Relaxed crystal structures

RhF3 (R-3c), relaxed in r2SCAN+rVV10:
{"group": "R-3c", "cell": {"a": 4.833, "c": 13.551}, "sites": [["Rh", "6b", 0, 0, 0], ["F", "18e", 0.6717, 0, 0.25]]}

RhSbF8 (C2/m), relaxed in r2SCAN+rVV10:
{"group": "C2/m", "cell": {"a": 7.44, "b": 7.206, "c": 11.421, "beta": 101.75}, "sites": [["Rh", "4e", 0.25, 0.25, 0], ["Sb", "4i", 0.3354, 0, 0.3011], ["F", "4i", 0.3105, 0, 0.9467], ["F", "4g", 0, 0.1653, 0], ["F", "8j", 0.3398, 0.189, 0.1712], ["F", "8j", 0.3346, 0.1948, 0.4063], ["F", "4i", 0.082, 0, 0.2435], ["F", "4i", 0.588, 0, 0.3119]]}

RhSbF8 (P-1), relaxed in r2SCAN+rVV10:
{"group": "P-1", "cell": {"a": 5.047, "b": 5.062, "c": 10.788, "alpha": 90.43, "beta": 101.14, "gamma": 90.36}, "sites": [["Rh", "1a", 0, 0, 0], ["Rh", "1e", 0.5, 0.5, 0], ["Sb", "2i", 0.4202, 0.2487, 0.3198], ["F", "2i", 0.3094, 0.1658, 0.9435], ["F", "2i", 0.8146, 0.3341, 0.9506], ["F", "2i", 0.1228, 0.1197, 0.1776], ["F", "2i", 0.5988, 0.3787, 0.1774], ["F", "2i", 0.2124, 0.5528, 0.2986], ["F", "2i", 0.6035, 0.9424, 0.2934], ["F", "2i", 0.7059, 0.4049, 0.4302], ["F", "2i", 0.2333, 0.0922, 0.4321]]}

BiRhF8 (P-1), relaxed in r2SCAN+rVV10:
{"group": "P-1", "cell": {"a": 5.078, "b": 5.033, "c": 10.932, "alpha": 90.37, "beta": 100.86, "gamma": 89.81}, "sites": [["Rh", "1a", 0, 0, 0], ["Rh", "1e", 0.5, 0.5, 0], ["Bi", "2i", 0.4212, 0.2501, 0.3244], ["F", "2i", 0.311, 0.1647, 0.9468], ["F", "2i", 0.8128, 0.3354, 0.9484], ["F", "2i", 0.109, 0.1203, 0.1744], ["F", "2i", 0.6099, 0.3826, 0.1739], ["F", "2i", 0.1932, 0.5693, 0.2998], ["F", "2i", 0.6187, 0.9271, 0.2935], ["F", "2i", 0.7179, 0.428, 0.4367], ["F", "2i", 0.2266, 0.0708, 0.4398]]}

Rh(AsF6)F2 (P-1), relaxed in r2SCAN+rVV10:
{"group": "P-1", "cell": {"a": 5.003, "b": 5.107, "c": 10.454, "alpha": 90.78, "beta": 101.35, "gamma": 91}, "sites": [["Rh", "1a", 0, 0, 0], ["Rh", "1e", 0.5, 0.5, 0], ["As", "2i", 0.4185, 0.2487, 0.3172], ["F", "2i", 0.3062, 0.1685, 0.9381], ["F", "2i", 0.8136, 0.3296, 0.9492], ["F", "2i", 0.1229, 0.1377, 0.1812], ["F", "2i", 0.5947, 0.3704, 0.1813], ["F", "2i", 0.2486, 0.534, 0.3026], ["F", "2i", 0.5669, 0.9634, 0.2896], ["F", "2i", 0.6916, 0.3713, 0.423], ["F", "2i", 0.2433, 0.1196, 0.4242]]}

Na3RhF6 (P21/c), relaxed in r2SCAN+rVV10:
{"group": "P2_1/n", "cell": {"a": 5.432, "b": 5.744, "c": 7.851, "beta": 90.77}, "sites": [["Rh", "2a", 0, 0, 0], ["Na", "2d", 0, 0, 0.5], ["Na", "4e", 0.522, 0.9313, 0.2446], ["F", "4e", 0.1289, 0.0604, 0.2334], ["F", "4e", 0.7021, 0.1796, 0.058], ["F", "4e", 0.1698, 0.2878, 0.9253]]}

RhSbF8 (C2/m), relaxed in r2SCAN+rVV10:
{"group": "C2/m", "cell": {"a": 9.38, "b": 5.525, "c": 4.693, "beta": 91.56}, "sites": [["Rh", "2a", 0, 0, 0], ["Sb", "2d", 0, 0.5, 0.5], ["F", "4i", 0.1492, 0, 0.7267], ["F", "4i", 0.3389, 0, 0.2666], ["F", "8j", 0.0867, 0.2624, 0.2472]]}

RhTaF8 (P-1), relaxed in r2SCAN+rVV10:
{"group": "P-1", "cell": {"a": 5.049, "b": 5.041, "c": 10.91, "alpha": 90.4, "beta": 100.94, "gamma": 90.3}, "sites": [["Rh", "1a", 0, 0, 0], ["Rh", "1e", 0.5, 0.5, 0], ["Ta", "2i", 0.4191, 0.2482, 0.3203], ["F", "2i", 0.3092, 0.1652, 0.9433], ["F", "2i", 0.8145, 0.335, 0.95], ["F", "2i", 0.1272, 0.1201, 0.1742], ["F", "2i", 0.5936, 0.3786, 0.175], ["F", "2i", 0.207, 0.5531, 0.2969], ["F", "2i", 0.6005, 0.9381, 0.2918], ["F", "2i", 0.7003, 0.403, 0.4294], ["F", "2i", 0.2374, 0.0939, 0.4325]]}
